Relaxed surfaces of HfCuGa (P63mc)

Miller indices refer to the conventional cell with roughly a = 4.2 Å, c = 6.5 Å. A slab's termination, or an adsorbate's site, needn't be the most stable one. Unless it was free, the lattice is the bulk crystal's, which may come from another functional.

A (10-12) slab (10 Cu, 10 Ga and 10 Hf atoms), relaxed in r2SCAN with the first 8 atoms held:
30
Lattice="4.1572 0 0 0 9.6695 0 0 0 25.8069" pbc="T T F"
Ga 2.079 6.377 11.098
Cu 2.079 4.236 12.306
Ga 0 9.424 12.7
Hf 2.079 1.626 12.99
Hf 0 6.461 12.99
Cu 2.079 8.177 13.107
Ga 0 3.696 13.501
Cu 0 1.555 14.709
Ga 0 5.29 7.877
Cu 2.079 0.571 8.107
Hf 0 2.334 8.248
Hf 2.079 7.098 8.24
Cu 2.079 4.217 8.529
Ga 0 9.111 8.594
Cu 0 7.027 9.973
Ga 2.079 2.407 10.228
Hf 0 4.31 10.609
Hf 2.079 9.135 10.618
Cu 0 1.224 10.714
Ga 2.079 6.712 15.099
Hf 2.079 3.752 15.373
Hf 0 8.607 15.351
Cu 0 5.51 15.586
Ga 2.079 0.923 15.846
Cu 2.079 8.552 17.253
Ga 0 3.876 17.557
Hf 0 0.933 17.672
Hf 2.079 5.768 17.721
Cu 2.079 2.667 17.763
Ga 0 7.591 18.055

A (11-20) slab (10 Cu, 10 Ga and 10 Hf atoms), relaxed in r2SCAN:
30
Lattice="6.4539 0 0 0 7.2005 0 0 0 23.3144" pbc="T T F"
Ga 1.779 2.316 7.366
Ga 5.006 4.885 7.366
Cu 4.495 2.425 7.515
Cu 1.268 4.775 7.515
Hf 6.434 0.035 7.599
Hf 3.207 7.166 7.599
Hf 3.21 3.586 9.486
Hf 6.437 3.615 9.486
Cu 1.271 1.202 9.613
Ga 4.959 1.214 9.611
Ga 1.732 5.987 9.611
Cu 4.498 5.998 9.613
Hf 3.201 0.017 11.657
Ga 1.763 2.438 11.657
Cu 4.425 2.418 11.657
Cu 1.198 4.782 11.657
Ga 4.99 4.763 11.657
Hf 6.428 7.183 11.657
Cu 1.271 1.202 13.702
Ga 4.959 1.214 13.703
Ga 1.732 5.987 13.703
Cu 4.498 5.998 13.702
Hf 3.21 3.586 13.829
Hf 6.437 3.615 13.829
Hf 6.434 0.035 15.715
Hf 3.207 7.166 15.715
Cu 4.495 2.425 15.8
Cu 1.268 4.775 15.8
Ga 1.779 2.316 15.948
Ga 5.006 4.885 15.948

A (21-32) slab (18 Cu, 18 Ga and 18 Hf atoms), relaxed in r2SCAN with the first 18 atoms held:
54
Lattice="7.6769 0 0 -3.1745 10.0352 0 0 0 25.6543" pbc="T T F"
Cu 1.216 1.177 11.262
Ga -0.817 6.394 11.467
Hf 4.503 4.869 11.619
Hf 2.915 9.886 11.619
Cu 0.754 8.273 11.679
Ga 1.896 3.455 11.885
Cu 4.592 7.412 12.515
Ga 5.735 2.594 12.721
Hf 3.377 1.068 12.872
Cu -0.372 4.472 12.933
Hf 1.79 6.086 12.872
Ga -2.404 9.689 13.139
Cu 3.467 3.611 13.769
Ga 1.435 8.828 13.975
Hf 0.664 2.285 14.126
Hf -0.923 7.303 14.126
Cu 6.18 0.672 14.187
Ga 4.147 5.889 14.393
Ga -2.069 7.839 7.741
Cu -0.551 2.96 7.913
Hf 4.896 0.916 8.139
Ga 0.823 5.009 8.089
Hf 3.401 6.165 8.091
Cu -0.891 9.926 8.185
Ga 4.73 3.79 8.714
Cu 3.308 8.761 8.669
Hf 0.643 7.64 9.002
Hf 2.243 2.555 9.079
Cu -1.493 5.798 9.07
Ga -0.234 0.925 9.247
Cu 2.24 5.046 10.144
Ga 3.441 0.178 10.308
Hf -0.461 3.643 10.388
Hf -2.098 8.637 10.403
Cu 4.947 2.101 10.499
Ga 3.008 7.283 10.636
Cu -0.847 9.837 15.056
Ga 0.36 5.006 15.18
Hf 5.616 3.501 15.296
Cu 1.908 6.895 15.43
Hf 4.087 8.533 15.392
Ga 3.054 2.094 15.575
Cu 5.696 6.066 16.325
Ga 6.853 1.314 16.587
Hf 3.012 4.714 16.654
Hf 1.356 9.592 16.696
Cu 0.757 3.249 16.801
Ga -1.23 8.317 17.091
Cu 4.589 2.21 17.429
Hf 1.826 0.958 17.623
Hf 0.376 6.078 17.683
Ga 2.709 7.339 17.813
Cu 4.139 9.29 17.814
Ga 6.193 4.051 17.976

A (10-11) slab (10 Cu, 10 Ga and 10 Hf atoms), relaxed in r2SCAN with the first 12 atoms held:
30
Lattice="4.1572 0 0 2.0786 7.3902 0 0 0 29.4148" pbc="T T F"
Cu 2.079 0.971 11.958
Hf 2.079 6.7 12.406
Cu 4.157 4.374 12.482
Ga 2.079 4.251 13.788
Hf 4.157 2.128 13.978
Ga 2.079 0.264 14.312
Cu 2.079 6.607 15.103
Cu 2.079 2.62 15.627
Hf 4.157 4.946 15.55
Ga 4.157 2.497 16.932
Hf 2.079 0.374 17.122
Ga 2.079 5.9 17.456
Ga 4.157 0.336 7.543
Hf 4.157 5.617 7.845
Ga 2.079 3.831 7.966
Cu 4.157 2.756 8.695
Hf 2.079 1.085 9.207
Cu 2.079 6.176 9.476
Ga 4.157 6.026 10.691
Hf 2.079 3.866 10.812
Ga 4.157 1.995 11.115
Cu 4.157 4.87 18.277
Hf 2.079 3.21 18.702
Cu 4.157 0.845 18.761
Ga 2.079 0.72 20.015
Hf 2.079 5.952 20.284
Ga 4.157 4.131 20.762
Cu 2.079 2.987 21.291
Hf 4.157 1.36 21.678
Cu 4.157 6.518 21.854

A (21-31) slab (16 Cu, 16 Ga and 16 Hf atoms), relaxed in r2SCAN with the first 18 atoms held:
48
Lattice="7.6769 0 0 2.0489 9.45 0 0 0 25.0989" pbc="T T F"
Cu 6.923 7.781 10.72
Cu 6.461 2.019 10.941
Hf 7.013 5.091 10.909
Ga 0.355 0.211 11.494
Hf 2.049 6.707 11.575
Ga 1.942 3.9 11.716
Cu 2.623 1.562 12.051
Hf 4.761 8.322 12.241
Cu 4.21 5.251 12.273
Ga 5.781 3.443 12.826
Hf 5.425 0.488 12.906
Ga 7.368 7.131 13.048
Cu 8.049 4.793 13.383
Hf 0.461 2.104 13.572
Cu 1.959 8.482 13.604
Hf 3.174 3.719 14.238
Ga 3.529 6.674 14.157
Ga 3.068 0.913 14.379
Ga 3.609 9.399 7.482
Ga 3.213 3.746 7.719
Hf 3.15 6.54 7.769
Cu 3.704 1.358 8.111
Cu 5.372 5.057 8.317
Hf 5.849 8.079 8.311
Ga 6.944 3.203 8.792
Hf 6.584 0.264 8.954
Ga 8.42 6.958 8.951
Cu 1.488 4.632 9.313
Hf 1.576 1.878 9.526
Cu 3.142 8.3 9.693
Hf 4.338 3.475 10.235
Ga 4.641 6.432 10.189
Ga 4.193 0.656 10.387
Cu 5.808 8.037 14.701
Cu 5.366 2.271 14.93
Hf 5.863 5.311 14.94
Ga 6.898 0.401 15.422
Hf 8.527 6.925 15.58
Ga 8.558 4.113 15.832
Cu 1.55 1.719 16.103
Cu 3.08 5.471 16.246
Hf 3.644 8.527 16.214
Hf 4.232 0.774 16.839
Ga 4.639 3.661 16.938
Ga 6.195 7.5 17.154
Hf 6.962 2.292 17.312
Cu 6.812 5.108 17.259
Cu 8.384 8.759 17.499

A (20-23) slab (16 Cu, 16 Ga and 16 Hf atoms), relaxed in r2SCAN with the first 19 atoms held:
48
Lattice="4.1572 0 0 2.0786 16.8305 0 0 0 25.3743" pbc="T T F"
Cu 4.157 12.384 10.612
Cu 4.157 16.4 10.842
Hf 2.079 14.684 10.971
Ga 2.079 8.005 11.642
Hf 4.157 9.899 11.662
Ga 2.079 12.02 11.872
Cu 4.157 2.814 11.992
Cu 4.157 6.829 12.222
Hf 2.079 5.114 12.352
Hf 4.157 0.329 13.042
Ga 4.157 15.265 13.022
Ga 2.079 2.45 13.252
Cu 2.079 10.074 13.373
Cu 2.079 14.089 13.603
Hf 4.157 12.374 13.733
Ga 4.157 5.695 14.403
Hf 2.079 7.589 14.423
Ga 4.157 9.71 14.633
Cu 2.079 0.504 14.754
Ga 2.079 3.169 7.451
Hf 4.157 4.995 7.614
Ga 2.079 7.066 7.775
Cu 4.157 2.173 8.237
Hf 2.079 0.293 8.253
Cu 2.079 15.352 8.318
Ga 4.157 10.388 8.845
Hf 2.079 12.219 8.962
Ga 4.157 14.309 8.988
Cu 2.079 5.157 9.36
Cu 2.079 9.213 9.385
Hf 4.157 7.473 9.57
Ga 4.157 0.689 10.21
Hf 2.079 2.617 10.306
Ga 4.157 4.753 10.508
Cu 2.079 4.586 15.049
Hf 4.157 2.809 15.097
Hf 4.157 14.787 15.796
Ga 2.079 12.89 15.945
Ga 4.157 0.125 15.959
Cu 4.157 11.687 16.241
Cu 4.157 7.874 16.301
Hf 2.079 9.938 16.393
Hf 4.157 5.169 17.138
Ga 2.079 3.302 17.237
Ga 2.079 7.021 17.231
Cu 2.079 15.023 17.438
Cu 4.157 2.13 17.638
Hf 2.079 0.47 17.71

A (21-30) slab (16 Cu, 16 Ga and 16 Hf atoms), relaxed in r2SCAN:
48
Lattice="6.4539 0 0 0 10.9989 0 0 0 25.4325" pbc="T T F"
Ga 1.727 10.165 7.432
Cu 4.517 10.266 7.572
Hf 6.441 7.994 8.042
Hf 3.242 7.948 8.099
Ga 5.004 5.607 8.264
Cu 1.251 5.513 8.435
Ga 1.756 3.099 8.75
Cu 4.487 3.167 8.809
Hf 0.002 0.748 9.217
Hf 3.155 0.758 9.308
Cu 1.26 9.436 9.854
Ga 4.987 9.442 9.856
Ga 1.749 7.076 10.263
Cu 4.508 7.075 10.292
Hf 3.236 4.685 10.57
Hf 6.444 4.742 10.599
Cu 1.208 2.351 11.097
Ga 5.003 2.353 11.077
Ga 1.734 0.013 11.602
Cu 4.456 0.025 11.58
Hf 6.436 8.608 12.09
Hf 3.214 8.656 12.057
Cu 1.228 6.282 12.527
Ga 4.982 6.258 12.544
Cu 4.455 3.931 12.906
Ga 1.755 3.955 12.888
Hf 3.209 1.605 13.342
Hf 6.441 1.558 13.375
Ga 4.961 10.2 13.83
Cu 1.229 10.189 13.852
Cu 4.435 7.862 14.335
Ga 1.776 7.86 14.356
Hf 3.217 5.471 14.834
Hf 0.009 5.528 14.863
Cu 1.281 3.139 15.141
Ga 4.976 3.137 15.169
Ga 1.76 0.771 15.576
Cu 4.487 0.777 15.579
Hf 6.382 9.455 16.124
Hf 3.229 9.466 16.215
Cu 1.26 7.046 16.623
Ga 4.983 7.114 16.682
Cu 4.478 4.7 16.997
Ga 1.777 4.606 17.169
Hf 0.015 2.266 17.333
Hf 3.214 2.22 17.391
Cu 1.29 10.946 17.861
Ga 4.953 0.049 18.001

A (10-10) slab (8 Cu, 8 Ga and 8 Hf atoms), relaxed in r2SCAN:
24
Lattice="4.1572 0 0 0 6.4539 0 0 0 28.2009" pbc="T T F"
Ga 0 1.759 7.466
Cu 0 4.451 7.535
Hf 2.079 0.021 8.616
Hf 2.079 3.187 8.677
Cu 0 1.233 9.927
Ga 0 5.024 9.903
Ga 2.079 1.749 11.101
Cu 2.079 4.468 11.091
Hf 0 -0.001 12.318
Hf 0 3.221 12.29
Cu 2.079 1.238 13.51
Ga 2.079 4.982 13.496
Ga 0 1.755 14.705
Cu 0 4.465 14.691
Hf 2.079 3.226 15.883
Hf 2.079 6.448 15.911
Cu 0 1.241 17.11
Ga 0 4.976 17.1
Ga 2.079 1.797 18.298
Cu 2.079 4.46 18.274
Hf 0 6.414 19.524
Hf 0 3.248 19.585
Cu 2.079 1.224 20.666
Ga 2.079 4.986 20.735

A (22-41) slab (20 Cu, 20 Ga and 20 Hf atoms), relaxed in r2SCAN with the first 24 atoms held:
60
Lattice="7.2005 0 0 3.6002 13.0741 0 0 0 25.0278" pbc="T T F"
Hf 3.6 6.041 10.578
Cu 6 7.258 10.774
Ga 8.401 7.78 10.858
Hf 3.6 9.227 11.091
Cu 8.401 10.444 11.287
Ga 6 10.966 11.371
Hf 3.6 12.413 11.604
Cu 2.4 0.555 11.8
Ga 4.8 1.078 11.884
Hf 7.2 2.525 12.117
Cu 4.8 3.741 12.313
Ga 2.4 4.264 12.397
Hf 7.2 5.711 12.63
Cu 2.4 6.927 12.826
Ga 4.8 7.45 12.91
Hf 7.2 8.896 13.143
Cu 4.8 10.113 13.339
Ga 9.601 10.635 13.423
Hf 7.2 12.082 13.656
Cu 6 0.225 13.852
Ga 1.2 0.747 13.937
Hf 3.6 2.194 14.17
Cu 1.2 3.411 14.365
Ga 6 3.933 14.45
Ga 4.927 1.714 7.639
Hf 0.295 0.026 7.844
Cu 2.463 1.736 7.782
Hf 7.239 3.146 8.088
Cu 4.766 4.358 8.221
Ga 2.324 4.917 8.2
Hf 7.168 6.358 8.601
Ga 4.841 8.175 8.737
Cu 2.438 7.54 8.768
Hf 7.149 9.56 9.123
Cu 4.815 10.871 9.177
Ga 9.514 11.305 9.226
Hf 7.13 12.785 9.427
Cu 5.985 0.948 9.783
Ga 1.224 1.456 9.937
Hf 3.648 2.879 10.04
Cu 1.197 4.11 10.305
Ga 6.001 4.577 10.354
Hf 3.542 5.308 14.737
Cu 5.931 6.594 14.894
Ga 8.385 7.028 14.949
Hf 3.658 8.518 15.116
Cu 8.443 9.703 15.433
Ga 6.071 10.43 15.624
Hf 3.57 11.75 15.663
Cu 6.034 12.988 15.855
Ga 4.862 0.455 16.089
Hf 7.206 1.863 16.146
Cu 4.72 3.079 16.372
Ga 2.271 3.606 16.63
Hf 7.068 4.993 16.728
Cu 2.258 6.157 16.946
Hf 6.904 8.091 17.001
Ga 4.656 6.606 17.199
Cu 4.526 9.483 17.275
Ga 9.52 8.506 17.636

A (21-32) slab (36 Cu, 36 Ga and 36 Hf atoms), relaxed in r2SCAN with the first 40 atoms held:
108
Lattice="10.5253 0 0 4.6309 14.6389 0 0 0 26.2846" pbc="T T F"
Cu 3.071 5.806 11.262
Cu 5.386 13.125 11.262
Ga 8.658 6.17 11.467
Ga 10.973 13.489 11.467
Hf 5.599 1.558 11.619
Hf 10.862 1.558 11.619
Hf 7.915 8.877 11.619
Hf 13.177 8.877 11.619
Cu 9.975 4.106 11.679
Cu 12.291 11.425 11.679
Ga 5.037 4.47 11.885
Ga 7.353 11.789 11.885
Cu 7.997 0.706 12.515
Cu 10.312 8.025 12.515
Ga 3.059 1.07 12.721
Ga 5.374 8.389 12.721
Hf 2.315 3.777 12.872
Hf 7.578 3.777 12.872
Cu 6.692 6.325 12.933
Hf 4.631 11.097 12.872
Hf 9.893 11.097 12.872
Cu 9.007 13.644 12.933
Ga 12.279 6.689 13.139
Ga 14.594 14.008 13.139
Cu 4.713 2.925 13.769
Cu 7.028 10.244 13.769
Ga 10.3 3.289 13.975
Ga 12.615 10.608 13.975
Hf 4.294 5.997 14.126
Hf 9.557 5.997 14.126
Hf 6.609 13.316 14.126
Hf 11.872 13.316 14.126
Cu 1.092 1.225 14.187
Cu 3.408 8.544 14.187
Ga 6.679 1.589 14.393
Ga 8.995 8.908 14.393
Cu 11.954 5.144 15.023
Cu 14.27 12.464 15.023
Ga 7.016 5.508 15.229
Ga 9.331 12.828 15.229
Ga 10.438 6.916 7.734
Ga 12.725 14.267 7.739
Cu 7.612 14.254 7.913
Hf 7.165 2.233 8.084
Hf 1.708 2.377 8.13
Hf 9.523 9.519 8.079
Hf 3.996 9.758 8.142
Ga 9.167 12.34 8.095
Ga 6.831 5.045 8.168
Cu 12.071 5.167 8.178
Cu 14.353 12.504 8.18
Cu 9.67 1.53 8.669
Ga 4.502 1.649 8.713
Cu 12.027 8.826 8.685
Ga 6.915 9.057 8.807
Hf 9.403 4.421 9
Hf 11.725 11.721 9.005
Hf 4.049 4.376 9.13
Cu 8.313 6.996 9.081
Hf 6.376 11.756 9.071
Cu 10.616 14.313 9.079
Ga 3.353 7.243 9.234
Ga 5.584 14.593 9.252
Cu 8.727 10.941 10.12
Cu 6.449 3.643 10.167
Ga 1.438 3.982 10.309
Hf 5.921 6.665 10.315
Ga 3.764 11.304 10.317
Hf 11.197 6.722 10.397
Hf 8.249 13.971 10.393
Hf 13.498 14.03 10.406
Cu 2.813 1.953 10.49
Cu 5.12 9.248 10.456
Ga 8.358 2.258 10.632
Ga 10.667 9.58 10.637
Hf 3.934 0.925 15.296
Hf 6.266 8.257 15.309
Hf 9.232 0.872 15.37
Cu 8.307 3.425 15.434
Hf 11.52 8.162 15.409
Cu 10.66 10.76 15.446
Ga 3.403 3.783 15.576
Ga 5.756 11.111 15.617
Cu 6.316 0.062 16.298
Cu 8.672 7.347 16.314
Ga 1.514 0.383 16.605
Ga 3.824 7.648 16.583
Hf 13.483 10.358 16.571
Hf 5.907 2.989 16.673
Hf 11.053 3.133 16.696
Hf 8.294 10.357 16.658
Cu 5.162 5.56 16.786
Cu 7.472 12.909 16.811
Ga 12.903 13.428 17.029
Ga 10.622 5.975 17.081
Cu 3.024 2.312 17.445
Cu 5.379 9.554 17.457
Hf 8.031 5.086 17.705
Hf 2.665 5.245 17.65
Hf 4.917 12.601 17.657
Cu 9.949 0.581 17.802
Ga 8.501 2.494 17.816
Cu 12.249 7.865 17.803
Hf 10.28 12.507 17.752
Ga 10.93 9.918 17.855
Ga 4.257 0.242 18.002
Ga 6.573 7.397 17.962
Cu 12.8 11.584 18.629

A (22-41) slab (20 Cu, 20 Ga and 20 Hf atoms), relaxed in r2SCAN with the first 24 atoms held:
60
Lattice="7.2005 0 0 3.6002 13.0741 0 0 0 25.0649" pbc="T T F"
Cu 6 7.258 10.578
Ga 8.401 7.78 10.662
Hf 3.6 9.227 10.895
Cu 8.401 10.444 11.091
Ga 6 10.966 11.175
Hf 3.6 12.413 11.408
Cu 2.4 0.555 11.604
Ga 4.8 1.078 11.688
Hf 7.2 2.525 11.921
Cu 4.8 3.741 12.117
Ga 2.4 4.264 12.201
Hf 7.2 5.711 12.434
Cu 2.4 6.927 12.63
Ga 4.8 7.45 12.715
Hf 7.2 8.896 12.948
Cu 4.8 10.113 13.143
Ga 9.601 10.635 13.228
Hf 7.2 12.082 13.461
Cu 6 0.225 13.656
Ga 1.2 0.747 13.741
Hf 3.6 2.194 13.974
Cu 1.2 3.411 14.17
Ga 6 3.933 14.254
Hf 3.6 5.38 14.487
Ga 4.917 1.929 7.54
Cu 2.54 1.964 7.718
Hf 7.234 3.24 7.999
Ga 2.305 4.897 7.965
Cu 4.767 4.541 8.061
Hf 7.157 6.375 8.399
Cu 2.427 7.621 8.528
Ga 4.872 8.181 8.51
Hf 7.22 9.568 8.907
Cu 4.761 10.781 9.093
Ga 9.529 11.346 9.05
Hf 7.202 12.794 9.329
Cu 5.995 0.925 9.526
Ga 1.16 1.357 9.623
Hf 3.551 2.894 9.909
Cu 1.176 4.221 10.141
Ga 5.967 4.607 10.184
Hf 3.563 6.076 10.296
Cu 5.997 6.63 14.658
Ga 8.403 7.102 14.715
Hf 3.636 8.524 15.021
Cu 8.419 9.761 15.168
Ga 5.957 10.282 15.211
Hf 3.489 11.705 15.622
Cu 5.928 12.928 15.745
Ga 4.838 0.454 15.925
Hf 7.269 1.868 15.958
Cu 4.764 3.073 16.175
Ga 2.347 3.683 16.427
Hf 7.183 5.079 16.455
Cu 2.424 6.409 16.707
Ga 4.864 6.762 16.933
Hf 7.228 8.186 16.96
Cu 4.859 9.501 17.215
Hf 7.451 11.238 17.204
Ga 9.639 9.617 17.473
